Relaxed surfaces of InMg11Se8S4 (P1)

Miller indices refer to the conventional cell with roughly a = 8.3 Å, b = 12.4 Å, c = 11.7 Å, alpha = 90.0°, beta = 90.0°, gamma = 90.0°. A slab's termination, or an adsorbate's site, needn't be the most stable one. Unless it was free, the lattice is the bulk crystal's, which may come from another functional.

A (010) slab (2 In, 22 Mg, 8 S and 16 Se atoms), relaxed in r2SCAN with the first 16 atoms held:
48
Lattice="8.289 0 0 -0.2455 11.7622 0 0 0 24.955" pbc="T T F"
Mg 4.032 0.004 11.442
Mg 8.054 5.915 11.421
Se 1.916 7.348 11.406
S 1.988 1.45 11.483
Se 6.166 1.489 11.49
S 6.04 7.362 11.463
In 8.009 11.73 11.544
Mg 4.062 5.878 11.571
Mg 2.009 2.969 13.508
S 3.985 4.431 13.547
Se 8.172 4.444 13.539
Mg 1.851 8.775 13.534
Mg 6.02 8.784 13.466
S -0.21 10.208 13.532
Se 3.919 10.291 13.533
Mg 6.02 3.057 13.598
In 3.867 5.62 6.638
Se 1.994 1.516 7.204
S 1.897 7.448 7.215
Se 6.009 7.484 7.156
S 6.17 1.46 7.299
Mg 4.13 0.329 7.629
Mg -0.133 6.349 7.569
Mg 8.181 0.296 7.672
Mg 6.111 2.966 9.175
Mg 1.94 8.693 9.192
Mg 1.996 2.935 9.318
Se 8.189 4.432 9.335
Mg 5.899 8.638 9.328
Se 3.919 10.292 9.407
Se 4.053 4.355 9.549
Se 8.039 10.203 9.451
Se 2.016 1.435 15.574
Se 6.167 1.448 15.609
Mg 3.975 5.786 15.632
Se 6.036 7.324 15.593
Mg 7.997 11.68 15.599
Mg 8.124 5.819 15.736
Se 1.901 7.324 15.653
Mg 3.862 11.699 15.716
Mg 1.898 3.279 17.307
Mg 1.869 9.194 17.339
Mg 5.906 9.179 17.302
Mg 6.142 3.276 17.351
S 8.165 4.434 17.723
S 3.893 10.347 17.722
Se 4.015 4.479 17.83
Se 8.024 10.392 17.797

A (010) slab (2 In, 22 Mg, 8 S and 16 Se atoms), relaxed in r2SCAN with the first 16 atoms held:
48
Lattice="8.289 0 0 -0.2455 11.7622 0 0 0 24.9718" pbc="T T F"
Mg 2.009 2.969 11.435
Mg 6.02 8.784 11.394
Mg 6.02 3.057 11.526
S 3.985 4.431 11.474
Se 8.172 4.444 11.467
Mg 1.851 8.775 11.462
S -0.21 10.208 11.46
Se 3.919 10.291 11.461
Se 2.003 1.445 13.507
Se 6.189 1.434 13.498
Mg 4.003 5.849 13.475
Se 6.062 7.378 13.53
Mg 7.991 11.709 13.463
Se 1.911 7.374 13.604
Mg 3.86 11.718 13.63
Mg 8.134 5.839 13.653
Se 8.172 4.541 7.138
Se 3.891 10.419 7.138
Se 4.004 4.566 7.2
Se 8.003 10.356 7.175
Mg 6.09 3.313 7.615
Mg 1.853 9.112 7.647
Mg 1.945 3.301 7.746
Mg 5.896 9.078 7.752
Mg 8.049 5.885 9.331
Mg 3.782 11.728 9.342
S 2.059 1.499 9.387
Se 6.085 1.513 9.394
Mg 4.041 5.836 9.435
Se 1.901 7.304 9.363
S 6.026 7.33 9.39
In 8.025 11.745 9.427
Se 4.07 4.379 15.52
Se 8.057 10.22 15.528
S 8.186 4.401 15.626
S 3.911 10.291 15.605
Mg 1.953 2.993 15.703
Mg 6.174 2.957 15.715
Mg 1.948 8.802 15.804
Mg 5.894 8.797 15.751
Mg 4.137 0.344 17.234
Mg 8.211 0.315 17.248
Mg 8.153 6.248 17.286
S 6.181 1.467 17.609
S 1.882 7.38 17.695
Se 2.019 1.531 17.786
Se 6.048 7.442 17.841
In 3.898 5.699 18.181

A (10-1) slab (4 In, 44 Mg, 16 S and 32 Se atoms), relaxed in r2SCAN with the first 35 atoms held:
96
Lattice="12.5318 0 0 -0.0048 14.2495 0 0 0 28.0833" pbc="T T F"
S 5.241 13.126 11.53
Se 3.201 2.406 11.576
Se 11.462 2.423 11.607
Se 9.371 5.945 11.608
Se 1.063 5.969 11.562
S 5.257 5.955 11.619
Se 11.544 9.54 11.58
Se 3.093 9.573 11.618
S 7.268 9.552 11.616
Se 1.055 13.113 11.592
Se 9.378 13.083 11.556
In 7.405 3.202 13.739
Mg 5.314 13.29 14.012
Mg 1.039 5.986 14.15
Mg 5.224 5.971 14.103
Mg 3.065 9.645 14.148
Mg 7.273 9.594 14.071
Mg 9.424 13.349 14.135
Mg 11.636 2.425 14.208
Mg 3.079 2.484 14.163
Mg 9.453 6.025 14.178
In 11.606 9.617 14.163
Mg 0.995 13.171 14.178
Se 7.347 0.398 14.837
Se 5.187 10.84 14.862
Se 9.446 10.825 14.926
Se 3.138 0.059 15
S 11.531 0.084 15.004
S 1.081 3.663 14.955
Se 3.113 7.248 14.999
Se 7.324 7.213 15.016
S 11.548 7.251 14.996
S 1.064 10.834 15.074
Se 4.974 3.713 15.238
Se 9.861 3.817 15.307
In 11.451 0.118 6.563
Mg 5.409 3.553 7.919
Mg 3.075 0.26 8.005
Se 5.348 1.113 8.043
Se 9.406 1.211 8.03
Mg 9.32 3.636 7.959
Se 7.322 5.101 8.005
Mg 5.349 10.737 8.015
Mg 3.171 7.32 8.065
Mg 0.929 10.771 8.129
Mg 9.379 10.802 8.064
Mg 0.98 3.589 8.181
Se 3.158 4.818 8.178
Mg 11.419 7.238 8.152
Se 9.266 8.341 8.221
Se 3.111 11.968 8.18
Se 7.327 12.157 8.207
S 0.958 1.252 8.32
S 11.476 4.843 8.28
Se 5.369 8.296 8.265
S 1.018 8.369 8.262
S 11.467 11.974 8.257
Mg 9.365 1.209 10.577
Mg 7.244 4.92 10.567
Mg 5.329 1.163 10.651
Mg 11.478 12.022 10.732
Mg 1.028 1.258 10.812
Mg 11.457 4.793 10.83
Mg 1.085 8.353 10.82
Mg 9.256 8.393 10.808
Mg 7.241 11.907 10.784
Mg 3.254 4.82 10.882
Mg 5.289 8.326 10.872
Mg 3.217 12.006 10.894
S 7.298 2.527 11.192
Mg 7.174 0.033 17.498
Mg 1.109 3.518 17.511
Mg 11.543 0.13 17.566
Mg 7.386 7.224 17.591
Mg 3.015 7.325 17.586
Mg 11.431 7.299 17.587
Mg 9.372 10.681 17.605
Mg 3.189 0.006 17.748
Se 11.328 4.698 17.675
Mg 5.275 10.735 17.671
Mg 5.197 3.354 17.828
Mg 1.001 10.743 17.85
Mg 9.12 3.537 18.13
S 7.36 11.92 18.081
S 5.234 8.221 18.335
S 5.244 1.098 18.386
Se 1.084 1.247 18.435
Se 3.173 11.821 18.415
Se 11.369 11.99 18.422
Se 9.308 1.089 18.466
S 7.088 4.874 18.507
Se 0.962 8.317 18.522
Se 9.367 8.346 18.518
Se 3.177 4.861 18.555
Mg 5.191 6.079 19.359
In 9.172 12.934 20.311
